Relaxed crystal structures

NbMo4 (I4/mmm), relaxed in r2SCAN:
{"group": "I4/mmm", "cell": {"a": 3.175, "c": 15.955}, "sites": [["Nb", "2a", 0, 0, 0], ["Mo", "4e", 0, 0, 0.1996], ["Mo", "4e", 0, 0, 0.3966]]}

V3Mo13 (Amm2), relaxed in r2SCAN:
{"group": "Amm2", "cell": {"a": 8.819, "b": 6.24, "c": 8.826}, "sites": [["V", "2a", 0, 0, 0], ["V", "4c", 0.2485, 0, 0.2463], ["Mo", "2a", 0, 0, 0.4954], ["Mo", "2b", 0.5, 0, 0.4955], ["Mo", "2b", 0.5, 0, 1], ["Mo", "4c", 0.2485, 0, 0.7488], ["Mo", "4d", 0, 0.2474, 0.2474], ["Mo", "4e", 0.5, 0.2476, 0.2477], ["Mo", "8f", 0.2484, 0.2487, 0.9977]]}

Mo5HgB4 (Pmmm), relaxed in r2SCAN:
{"group": "Pmmm", "cell": {"a": 3.054, "b": 3.124, "c": 12.571}, "sites": [["Mo", "1a", 0, 0, 0], ["Mo", "2t", 0.5, 0.5, 0.1338], ["B", "2q", 0, 0, 0.1964], ["B", "2s", 0.5, 0, 0.2732], ["Mo", "2r", 0, 0.5, 0.3294], ["Hg", "1d", 0.5, 0, 0.5]]}

Mo4Al (I4/m), relaxed in r2SCAN:
{"group": "I4/m", "cell": {"a": 6.982, "c": 3.164}, "sites": [["Mo", "8h", 0.1931, 0.3899, 0], ["Al", "2a", 0, 0, 0]]}
